Relaxed structures from a DFT study of an O dangling bond (backed by one Hf) near the interface of amorphous HfO2 on monolayer MoS2

They can include metastable forms and reference structures, such as a clean host or a free molecule. Learned potentials proposed many of the starting structures, and made any amorphous part.

A periodic cell (H7Hf46Mo16O96S32, net moment 1 μB), relaxed in r2SCAN+rVV10:
197
Lattice="12.6898 0 0 0 10.9897 0 0 0 19.6023" pbc="T T T"
S 1.342 1.387 1.545
S 4.492 1.393 1.548
S 7.663 1.39 1.515
S 10.865 1.397 1.543
S 6.077 4.13 1.528
S 9.276 4.12 1.526
S 12.456 4.122 1.532
S 1.349 6.876 1.525
S 7.665 6.88 1.509
S 10.861 6.865 1.491
S 2.935 9.644 1.534
S 12.465 9.639 1.495
S 9.271 9.655 1.52
S 2.916 4.128 1.569
S 4.483 6.895 1.561
S 6.081 9.642 1.551
Mo 10.874 8.706 3.036
Mo 2.916 0.473 3.112
Mo 6.088 0.478 3.098
Mo 9.256 0.484 3.075
Mo 12.444 0.459 3.088
Mo 1.334 3.211 3.119
Mo 4.51 3.219 3.111
Mo 7.675 3.223 3.073
Mo 10.861 3.228 3.099
Mo 2.92 5.965 3.111
Mo 6.091 5.967 3.082
Mo 9.261 5.968 3.058
Mo 12.446 5.964 3.073
Mo 1.345 8.71 3.072
Mo 4.507 8.721 3.108
Mo 7.673 8.71 3.068
S 7.674 1.4 4.643
S 10.833 1.381 4.644
S 6.107 4.145 4.648
S 9.259 4.151 4.634
S 1.331 6.886 4.648
S 7.683 6.886 4.627
S 10.841 6.884 4.598
S 9.281 9.603 4.577
S 12.446 9.599 4.607
S 1.311 1.366 4.657
S 4.507 1.386 4.67
S 2.932 4.135 4.679
S 12.437 4.156 4.655
S 4.521 6.882 4.657
S 2.913 9.621 4.659
S 6.108 9.629 4.658
H 9.033 10.112 6.668
H 11.239 7.427 7.003
H 8.99 3.41 7.148
O 2.478 2.004 7.2
O 12.068 2.578 7.335
O 11.898 10.666 7.265
O 9.147 10.788 7.346
O 12.127 7.509 7.374
Hf 10.727 1.199 7.541
O 1.605 4.766 7.605
O 6.637 6.172 7.619
O 3.625 6.647 7.587
O 5.271 3.776 7.762
O 4.302 9.775 7.806
O 8.927 2.822 7.921
O 1.897 9.771 7.961
O 5.17 1.056 8.246
Hf 3.627 4.753 8.24
Hf 3.099 0.502 8.305
Hf 1.059 2.853 8.325
O 11.018 4.982 8.343
Hf 12.65 9.286 8.407
O 7.555 8.933 8.458
Hf 6.568 2.582 8.621
Hf 0.106 5.814 8.562
Hf 3.245 8.214 8.634
Hf 5.973 10.179 8.839
O 1.291 7.505 9.06
O 7.49 0.646 9.235
O 1.03 1.114 9.29
Hf 7.206 7.011 9.319
O 10.458 0.712 9.434
O 9.125 6.439 9.413
O 10.699 8.85 9.408
Hf 9.085 10.053 9.388
O 7.44 4.477 9.528
O 2.977 3.211 9.551
Hf 9.597 4.403 9.598
O 5.295 8.073 9.574
O 0.597 4.256 9.906
O 3.708 5.569 10.13
O 3.155 0.177 10.311
O 12.182 6.546 10.438
O 0.437 9.7 10.356
O 5.944 2.547 10.493
O 11.116 3.197 10.567
O 3.05 8.291 10.771
O 8.424 8.533 10.839
O 5.775 10.571 10.77
Hf 10.215 7.357 10.94
O 8.543 2.675 10.956
O 6.497 6.238 11.146
Hf 1.152 0.523 11.181
Hf 0.873 7.929 11.177
Hf 10.299 1.575 11.302
Hf 4.601 6.968 11.312
O 8.866 10.933 11.301
Hf 7.09 1.062 11.399
Hf 2.912 4.006 11.408
O 10.247 5.341 11.376
Hf 6.827 4.165 11.544
Hf 12.191 4.678 11.626
O 1.506 5.464 11.948
Hf 4.021 10.191 11.851
O 1.78 2.31 12.075
O 11.639 8.27 12.126
O 12.033 0.768 12.186
O 4.863 4.271 12.257
O 5.23 8.612 12.483
O 2.061 10.254 12.488
Hf 8.255 9.307 12.753
O 4.527 0.633 13.041
O 6.856 2.442 13.012
O 8.185 4.687 13.021
O 9.28 7.404 12.982
O 1.506 7.898 13.037
O 3.755 6.564 13.155
O 7.127 10.889 13.166
O 9.795 1.707 13.28
O 12.309 3.589 13.357
O 9.95 9.843 13.513
O 12.194 6.163 13.644
O 2.771 4.042 13.662
Hf 1.782 6.084 13.987
Hf 11.175 0.371 14.127
Hf 1.326 2.606 14.13
Hf 11.059 7.953 14.059
O 6.019 5.971 14.198
Hf 8.532 3.03 14.271
Hf 5.036 7.775 14.335
Hf 5.894 0.899 14.434
Hf 4.63 4.488 14.431
Hf 8.056 6.297 14.382
O 7.194 8.332 14.387
Hf 1.602 9.466 14.381
O 12.252 9.605 14.548
O 1.714 0.553 14.662
O 3.555 9.111 14.837
O 4.789 2.523 15.116
O 9.997 6.182 15.126
Hf 11.567 4.792 15.163
O 12.446 1.771 15.336
O 0.935 4.574 15.316
O 10.187 3.281 15.447
O 1.365 7.546 15.379
O 7.521 1.804 15.524
O 7.816 4.542 15.502
O 3.423 5.825 15.48
O 5.712 10.309 15.649
O 10.181 0.551 15.802
O 9.923 8.727 15.87
O 2.267 2.61 16.098
O 11.987 6.569 16.399
O 5.25 7.815 16.364
O 7.855 6.944 16.466
O 5.289 4.516 16.595
Hf 7.089 8.91 16.584
O 1.64 9.689 16.643
Hf 1.281 0.734 16.708
Hf 3.898 9.527 16.844
Hf 11.225 2.104 17.027
Hf 4.236 2.479 17.083
Hf 10.168 7.125 17.1
O 11.831 4.103 17.15
Hf 0.822 7.745 17.243
O 8.08 10.548 17.154
O 3.345 0.545 17.286
Hf 1.226 4 17.284
Hf 7.2 5.085 17.318
Hf 10.26 10.2 17.346
O 12.072 0.137 17.4
Hf 3.804 6.002 17.445
Hf 7.748 1.572 17.493
O 1.622 5.939 17.846
O 3.067 7.929 17.799
O 5.802 1.582 17.905
O 11.6 8.479 17.928
O 0.545 2.229 18.002
O 3.249 4.012 18.047
O 7.826 3.453 18.137
O 5.656 9.465 18.134
O 9.747 1.294 18.185
O 9.171 5.673 18.222
O 8.941 8.522 18.239
O 5.676 6.111 18.509
H 5.846 10.338 18.51
H 9.545 4.884 18.631
H 5.839 6.919 19.01
H 8.817 8.357 19.18

A periodic cell (H7Hf46Mo16O96S32, charge +2, net moment 1 μB), relaxed in r2SCAN+rVV10:
197
Lattice="12.6898 0 0 0 10.9897 0 0 0 19.6023" pbc="T T T"
S 1.321 1.415 1.539
S 4.478 1.421 1.541
S 7.65 1.422 1.516
S 10.843 1.427 1.545
S 6.063 4.159 1.522
S 9.258 4.152 1.529
S 12.432 4.151 1.533
S 1.326 6.904 1.526
S 7.652 6.911 1.51
S 10.841 6.896 1.495
S 2.913 9.67 1.532
S 6.065 9.671 1.547
S 9.251 9.687 1.52
S 12.443 9.665 1.496
S 2.898 4.156 1.565
S 4.465 6.923 1.553
Mo 10.853 8.737 3.035
Mo 2.898 0.503 3.103
Mo 6.071 0.507 3.091
Mo 9.237 0.514 3.075
Mo 12.423 0.488 3.083
Mo 1.315 3.238 3.112
Mo 4.493 3.247 3.101
Mo 7.656 3.255 3.07
Mo 10.841 3.259 3.098
Mo 2.902 5.992 3.104
Mo 6.071 5.995 3.071
Mo 9.244 5.998 3.058
Mo 12.423 5.993 3.072
Mo 1.324 8.736 3.071
Mo 4.488 8.75 3.098
Mo 7.654 8.743 3.066
S 1.298 1.397 4.64
S 7.655 1.431 4.639
S 10.818 1.409 4.642
S 6.088 4.176 4.633
S 9.24 4.182 4.631
S 12.418 4.183 4.648
S 1.314 6.91 4.639
S 4.501 6.911 4.638
S 7.661 6.914 4.622
S 10.822 6.915 4.597
S 9.26 9.635 4.574
S 12.424 9.63 4.601
S 2.897 9.651 4.646
S 6.088 9.66 4.649
S 4.49 1.417 4.655
S 2.915 4.159 4.663
H 9.071 10.148 6.665
H 9.109 3.399 7.14
H 11.271 7.31 7.074
O 2.473 1.877 7.158
O 12.155 2.57 7.318
O 11.938 10.631 7.294
O 9.194 10.826 7.34
O 12.171 7.425 7.403
Hf 10.801 1.207 7.548
O 3.781 6.598 7.545
O 5.231 3.603 7.594
O 1.696 4.722 7.621
O 4.309 9.665 7.809
O 9.059 2.823 7.922
O 1.91 9.64 7.941
O 5.121 0.956 8.222
Hf 3.72 4.712 8.212
Hf 3.05 0.36 8.28
Hf 1.152 2.796 8.314
O 11.107 4.943 8.382
O 7.582 8.97 8.424
Hf 12.663 9.221 8.418
Hf 6.478 2.437 8.558
O 6.732 5.498 8.617
Hf 0.202 5.763 8.596
Hf 3.306 8.095 8.674
Hf 5.957 10.14 8.842
O 1.365 7.419 9.086
O 7.473 0.632 9.201
O 1.073 1.058 9.281
O 10.49 0.718 9.437
O 7.364 4.41 9.382
O 10.687 8.823 9.399
Hf 9.122 10.089 9.367
O 3.054 3.166 9.504
O 9.105 6.371 9.459
Hf 7.271 7.227 9.537
Hf 9.668 4.379 9.589
O 5.331 8.036 9.601
O 0.753 4.217 10.001
O 3.688 5.584 10.082
O 3.167 0.064 10.282
O 12.2 6.526 10.43
O 0.471 9.633 10.352
O 5.933 2.543 10.454
O 11.171 3.198 10.563
O 3.1 8.198 10.838
O 8.429 8.529 10.837
O 5.802 10.546 10.775
O 8.536 2.76 10.866
Hf 10.263 7.335 10.956
Hf 1.157 0.469 11.187
O 6.592 6.24 11.237
Hf 0.928 7.864 11.207
Hf 10.31 1.595 11.299
Hf 2.785 4.002 11.323
O 8.861 10.957 11.271
Hf 7.075 1.059 11.384
O 10.278 5.322 11.4
Hf 4.617 6.808 11.421
Hf 6.799 4.151 11.588
Hf 12.207 4.68 11.67
Hf 4.032 10.107 11.837
O 1.507 5.553 11.955
O 1.775 2.28 12.052
O 11.662 8.247 12.131
O 12.02 0.748 12.155
O 4.838 4.44 12.185
O 5.285 8.554 12.46
O 2.08 10.235 12.497
Hf 8.261 9.321 12.777
O 4.547 0.573 13.015
O 6.827 2.468 12.969
O 8.173 4.679 13.029
O 9.293 7.408 12.975
O 1.494 7.902 13.081
O 7.157 10.923 13.167
O 9.785 1.724 13.254
O 3.76 6.591 13.274
O 12.325 3.57 13.358
O 9.959 9.853 13.504
O 2.769 4.044 13.609
O 12.193 6.146 13.657
Hf 1.774 6.085 14.027
Hf 11.184 0.386 14.128
Hf 1.351 2.598 14.133
Hf 11.069 7.957 14.065
O 6.016 5.999 14.235
Hf 8.533 3.032 14.285
Hf 5.869 0.885 14.43
Hf 4.604 4.529 14.45
Hf 8.065 6.299 14.387
Hf 5.09 7.844 14.363
O 7.236 8.351 14.407
Hf 1.605 9.467 14.405
O 12.252 9.623 14.544
O 1.731 0.553 14.666
O 3.556 9.105 14.853
O 4.788 2.537 15.091
O 10.003 6.187 15.13
Hf 11.565 4.786 15.184
O 12.457 1.767 15.336
O 0.928 4.554 15.318
O 10.186 3.273 15.447
O 1.359 7.543 15.412
O 7.508 1.8 15.501
O 7.825 4.546 15.509
O 3.354 5.733 15.549
O 5.718 10.266 15.614
O 10.184 0.556 15.797
O 9.95 8.727 15.871
O 2.284 2.612 16.099
O 11.988 6.549 16.431
O 5.252 7.807 16.399
O 7.863 6.947 16.475
O 5.291 4.513 16.605
Hf 7.098 8.913 16.616
Hf 1.296 0.732 16.715
O 1.643 9.686 16.664
Hf 3.889 9.512 16.866
Hf 11.238 2.094 17.033
Hf 4.247 2.482 17.074
Hf 10.168 7.123 17.107
O 8.092 10.555 17.143
O 11.836 4.088 17.162
O 3.358 0.542 17.284
Hf 1.236 3.996 17.29
Hf 7.201 5.088 17.324
Hf 0.821 7.733 17.276
Hf 10.269 10.198 17.344
O 12.078 0.135 17.404
Hf 7.76 1.578 17.472
Hf 3.799 5.982 17.483
O 3.064 7.918 17.83
O 5.815 1.561 17.884
O 1.618 5.925 17.893
O 0.562 2.223 18.01
O 11.598 8.474 17.952
O 7.823 3.453 18.144
O 3.258 3.99 18.078
O 5.655 9.518 18.138
O 9.753 1.291 18.19
O 9.172 5.675 18.238
O 8.932 8.53 18.242
H 5.826 10.426 18.444
O 5.682 6.102 18.538
H 9.553 4.872 18.613
H 5.85 6.938 18.991
H 8.811 8.344 19.178

A periodic cell (H7Hf46Mo16O96S32, charge +1), relaxed in r2SCAN+rVV10:
197
Lattice="12.6898 0 0 0 10.9897 0 0 0 19.6023" pbc="T T T"
S 1.32 1.295 1.55
S 4.473 1.298 1.549
S 7.647 1.299 1.52
S 6.057 4.041 1.527
S 9.259 4.037 1.531
S 12.436 4.033 1.536
S 1.326 6.789 1.526
S 7.65 6.796 1.523
S 10.84 6.781 1.502
S 2.916 9.553 1.539
S 9.248 9.563 1.541
S 12.442 9.551 1.506
S 10.845 1.306 1.553
S 2.893 4.035 1.567
S 4.462 6.807 1.562
S 6.065 9.547 1.563
Mo 2.896 0.381 3.116
Mo 6.069 0.388 3.104
Mo 9.237 0.396 3.088
Mo 12.424 0.371 3.098
Mo 1.314 3.121 3.122
Mo 4.487 3.127 3.108
Mo 7.657 3.133 3.074
Mo 10.842 3.141 3.103
Mo 2.898 5.875 3.108
Mo 6.07 5.876 3.082
Mo 9.243 5.879 3.07
Mo 12.427 5.877 3.077
Mo 1.325 8.62 3.078
Mo 4.486 8.631 3.115
Mo 7.652 8.621 3.089
Mo 10.855 8.618 3.051
S 7.653 1.314 4.649
S 6.084 4.051 4.641
S 9.239 4.058 4.64
S 1.313 6.794 4.649
S 7.658 6.789 4.641
S 10.827 6.793 4.61
S 9.263 9.517 4.595
S 12.43 9.513 4.616
S 1.294 1.278 4.664
S 4.485 1.297 4.669
S 10.816 1.299 4.654
S 2.913 4.049 4.678
S 12.421 4.069 4.657
S 4.497 6.787 4.654
S 2.892 9.53 4.666
S 6.083 9.543 4.67
H 9.067 10.081 6.665
H 11.333 7.47 6.904
H 9.003 3.368 7.142
O 2.495 2.07 7.171
O 11.927 10.681 7.233
O 12.052 2.594 7.378
O 12.183 7.548 7.356
O 9.158 10.74 7.365
Hf 10.739 1.176 7.546
O 3.407 6.812 7.512
O 1.61 4.852 7.627
O 5.531 4.095 7.83
O 4.316 9.889 7.831
O 8.952 2.816 7.943
O 5.727 5.565 7.996
O 1.905 9.885 8
O 5.261 1.208 8.189
Hf 3.613 4.96 8.247
Hf 3.143 0.62 8.325
Hf 1.074 2.92 8.294
O 11.027 5.041 8.374
Hf 12.662 9.33 8.415
O 7.544 8.833 8.486
Hf 0.109 5.882 8.59
Hf 3.201 8.336 8.64
Hf 6.754 2.49 8.735
Hf 6.03 10.157 8.794
O 1.256 7.601 9.107
O 7.531 0.624 9.225
O 1.102 1.208 9.299
Hf 7.052 6.741 9.253
O 10.477 0.663 9.437
O 9.022 6.442 9.385
O 10.72 8.816 9.399
Hf 9.093 9.984 9.402
O 3.073 3.306 9.483
O 5.287 7.998 9.463
Hf 9.625 4.406 9.614
O 7.462 4.482 9.559
O 0.631 4.274 9.92
O 3.591 5.695 10.123
O 3.2 0.272 10.326
O 0.422 9.78 10.368
O 5.964 2.518 10.522
O 12.186 6.556 10.469
O 11.113 3.201 10.575
O 5.809 10.524 10.72
O 3.076 8.398 10.769
O 8.518 2.63 10.887
Hf 10.19 7.356 10.938
O 8.468 8.544 10.88
O 6.466 6.243 11.111
Hf 1.171 0.581 11.182
Hf 0.821 7.999 11.199
Hf 10.298 1.557 11.288
Hf 4.567 7.047 11.31
O 8.85 10.93 11.306
Hf 2.894 4.042 11.379
O 10.236 5.35 11.357
Hf 7.069 1.026 11.47
Hf 6.821 4.147 11.588
Hf 12.204 4.691 11.637
Hf 4.041 10.25 11.847
O 1.495 5.48 11.967
O 1.786 2.37 12.066
O 11.611 8.3 12.113
O 12.048 0.807 12.183
O 4.852 4.287 12.218
O 5.237 8.643 12.478
O 2.095 10.325 12.494
Hf 8.286 9.312 12.779
O 4.679 0.716 12.944
O 6.887 2.47 13.023
O 8.202 4.699 13.014
O 9.295 7.41 13.006
O 1.513 7.948 13.026
O 3.747 6.601 13.129
O 7.176 10.901 13.229
O 9.797 1.73 13.26
O 12.314 3.616 13.371
O 9.979 9.867 13.521
O 12.196 6.193 13.633
O 2.787 4.078 13.662
Hf 1.792 6.121 13.984
Hf 11.193 0.407 14.127
Hf 1.341 2.648 14.142
Hf 11.073 7.978 14.078
O 6.025 5.98 14.153
Hf 8.56 3.055 14.288
Hf 5.038 7.785 14.339
Hf 4.636 4.506 14.433
Hf 8.062 6.317 14.395
O 7.19 8.341 14.397
Hf 1.622 9.512 14.383
Hf 5.923 0.927 14.478
O 12.272 9.641 14.539
O 1.743 0.6 14.664
O 3.579 9.155 14.823
O 4.788 2.535 15.117
O 10.002 6.192 15.138
Hf 11.582 4.823 15.165
O 12.464 1.802 15.344
O 0.953 4.614 15.317
O 1.386 7.588 15.368
O 7.538 1.83 15.534
O 10.207 3.302 15.451
O 7.815 4.562 15.502
O 3.457 5.882 15.459
O 5.712 10.338 15.669
O 10.197 0.582 15.798
O 9.936 8.742 15.863
O 2.277 2.652 16.107
O 11.999 6.623 16.369
O 5.255 7.835 16.362
O 7.86 6.96 16.468
O 5.295 4.541 16.58
Hf 7.099 8.926 16.598
O 1.655 9.727 16.631
Hf 1.293 0.772 16.714
Hf 3.91 9.566 16.844
Hf 11.24 2.134 17.036
Hf 4.244 2.516 17.093
Hf 10.18 7.146 17.105
O 8.092 10.573 17.136
O 11.842 4.144 17.151
Hf 0.833 7.786 17.234
O 3.354 0.58 17.292
Hf 1.236 4.039 17.292
Hf 7.211 5.104 17.326
Hf 10.272 10.227 17.338
O 12.086 0.165 17.399
Hf 3.817 6.047 17.437
Hf 7.759 1.591 17.51
O 1.632 5.983 17.829
O 3.076 7.968 17.795
O 5.81 1.614 17.905
O 11.605 8.505 17.929
O 0.552 2.264 18.007
O 3.261 4.06 18.046
O 7.843 3.473 18.14
O 5.666 9.48 18.139
O 9.76 1.311 18.186
O 9.177 5.695 18.224
O 8.939 8.549 18.224
O 5.686 6.127 18.504
H 5.857 10.347 18.53
H 9.552 4.911 18.644
H 5.855 6.918 19.031
H 8.821 8.416 19.171

A periodic cell (H7Hf46Mo16O96S32, charge +1), relaxed in HSE06+D3(BJ):
197
Lattice="12.6898 0 0 0 10.9897 0 0 0 19.6023" pbc="T T T"
S 7.575 1.356 1.544
S 5.985 4.095 1.541
S 1.239 6.845 1.535
S 10.757 6.839 1.53
S 7.575 6.852 1.543
S 2.83 9.609 1.54
S 12.353 9.608 1.524
S 1.234 1.35 1.555
S 4.397 1.355 1.551
S 10.761 1.364 1.578
S 2.812 4.09 1.566
S 9.18 4.096 1.557
S 12.346 4.092 1.551
S 4.386 6.859 1.561
S 5.987 9.604 1.565
S 9.163 9.617 1.565
Mo 2.817 0.44 3.094
Mo 5.988 0.443 3.091
Mo 12.347 0.428 3.093
Mo 9.156 0.451 3.094
Mo 1.233 3.178 3.103
Mo 4.408 3.184 3.091
Mo 7.576 3.19 3.076
Mo 10.762 3.199 3.105
Mo 2.817 5.929 3.086
Mo 5.988 5.931 3.074
Mo 9.163 5.936 3.076
Mo 12.346 5.933 3.074
Mo 1.242 8.678 3.065
Mo 4.404 8.688 3.091
Mo 7.566 8.677 3.084
Mo 10.771 8.675 3.056
S 1.226 1.339 4.629
S 4.404 1.355 4.63
S 7.564 1.368 4.627
S 10.745 1.353 4.632
S 2.83 4.101 4.633
S 5.996 4.109 4.614
S 9.157 4.115 4.622
S 12.349 4.124 4.63
S 4.408 6.847 4.614
S 7.569 6.845 4.618
S 1.241 6.851 4.614
S 10.751 6.851 4.596
S 2.814 9.591 4.622
S 5.991 9.598 4.633
S 9.173 9.571 4.578
S 12.354 9.57 4.594
H 9.06 10.161 6.64
H 11.335 7.391 6.926
H 9.049 3.42 7.119
O 2.486 1.965 7.202
O 12.116 2.6 7.347
O 11.928 10.677 7.285
O 9.19 10.814 7.333
O 12.181 7.498 7.369
Hf 10.773 1.231 7.509
O 1.683 4.766 7.631
O 3.766 6.614 7.643
O 5.224 3.66 7.684
O 4.31 9.735 7.807
O 9.011 2.85 7.901
O 1.908 9.721 7.932
O 5.146 1.003 8.226
Hf 3.058 0.444 8.285
Hf 1.113 2.852 8.331
Hf 3.685 4.722 8.282
O 11.062 5.022 8.345
O 7.588 8.986 8.438
Hf 12.662 9.277 8.395
Hf 6.503 2.48 8.56
O 6.839 5.511 8.609
Hf 0.173 5.814 8.571
Hf 3.275 8.184 8.635
Hf 5.969 10.179 8.829
O 1.341 7.488 9.067
O 7.484 0.648 9.206
O 1.081 1.103 9.287
O 10.467 0.749 9.41
O 7.405 4.446 9.396
O 10.706 8.851 9.411
Hf 9.135 10.104 9.357
O 9.121 6.406 9.501
Hf 7.294 7.246 9.541
O 2.995 3.214 9.583
Hf 9.691 4.41 9.583
O 5.35 8.085 9.59
O 0.609 4.262 9.896
O 3.787 5.527 10.188
O 3.18 0.136 10.294
O 0.475 9.696 10.339
O 12.24 6.564 10.446
O 5.973 2.566 10.461
O 11.15 3.213 10.565
O 3.102 8.263 10.763
O 8.445 8.54 10.848
O 5.805 10.572 10.76
O 8.545 2.766 10.88
Hf 10.294 7.353 10.961
Hf 1.185 0.52 11.18
O 6.558 6.246 11.224
Hf 0.927 7.945 11.184
Hf 10.317 1.603 11.286
Hf 4.625 6.951 11.349
O 8.878 10.964 11.268
Hf 7.097 1.068 11.38
O 10.327 5.347 11.388
Hf 2.975 3.983 11.455
Hf 6.845 4.154 11.609
Hf 12.255 4.682 11.642
Hf 4.055 10.203 11.856
O 1.564 5.438 11.962
O 12.043 0.784 12.138
O 1.829 2.294 12.09
O 11.697 8.279 12.13
O 4.928 4.25 12.313
O 5.249 8.619 12.483
O 2.094 10.247 12.479
Hf 8.302 9.333 12.78
O 4.597 0.663 13.001
O 6.915 2.451 12.984
O 8.214 4.695 13.038
O 9.334 7.428 12.979
O 1.57 7.89 13.036
O 9.823 1.736 13.248
O 3.816 6.553 13.185
O 7.167 10.909 13.15
O 12.367 3.593 13.358
O 9.997 9.868 13.499
O 2.824 4.041 13.681
O 12.246 6.171 13.658
Hf 1.819 6.084 14.002
Hf 11.223 0.402 14.106
Hf 1.377 2.609 14.144
Hf 11.108 7.973 14.062
O 6.062 5.996 14.238
Hf 8.584 3.046 14.289
Hf 5.092 7.804 14.347
Hf 5.932 0.912 14.432
Hf 8.105 6.316 14.4
O 7.246 8.349 14.384
Hf 1.639 9.465 14.386
Hf 4.668 4.518 14.484
O 12.295 9.64 14.507
O 1.759 0.55 14.663
O 3.591 9.108 14.839
O 4.836 2.527 15.131
O 10.05 6.206 15.127
Hf 11.616 4.805 15.176
O 12.493 1.771 15.324
O 0.977 4.569 15.322
O 10.238 3.292 15.43
O 1.361 7.556 15.375
O 7.556 1.817 15.511
O 7.867 4.566 15.511
O 3.439 5.83 15.509
O 5.749 10.308 15.617
O 10.231 0.564 15.775
O 10.024 8.728 15.853
O 2.307 2.605 16.104
O 5.284 7.842 16.375
O 12.028 6.532 16.452
O 7.898 6.975 16.472
O 5.323 4.534 16.599
Hf 7.104 8.935 16.604
O 1.68 9.686 16.639
Hf 1.326 0.731 16.706
Hf 3.92 9.517 16.851
Hf 11.276 2.097 17.019
Hf 4.273 2.463 17.095
O 11.877 4.081 17.146
Hf 10.221 7.14 17.113
O 8.128 10.558 17.113
O 3.38 0.542 17.29
Hf 1.265 3.992 17.292
Hf 7.245 5.102 17.329
Hf 0.862 7.733 17.256
Hf 10.309 10.21 17.318
O 12.112 0.142 17.386
Hf 7.792 1.579 17.486
Hf 3.83 5.99 17.474
O 3.092 7.923 17.802
O 5.847 1.566 17.898
O 1.669 5.927 17.863
O 11.658 8.48 17.927
O 0.589 2.218 17.995
O 3.288 3.998 18.05
O 7.854 3.458 18.122
O 5.679 9.54 18.122
O 9.785 1.292 18.16
O 9.204 5.684 18.222
O 9.015 8.56 18.235
H 5.837 10.441 18.436
O 5.708 6.09 18.521
H 9.575 4.907 18.646
H 5.875 6.805 19.138
H 8.922 8.485 19.186
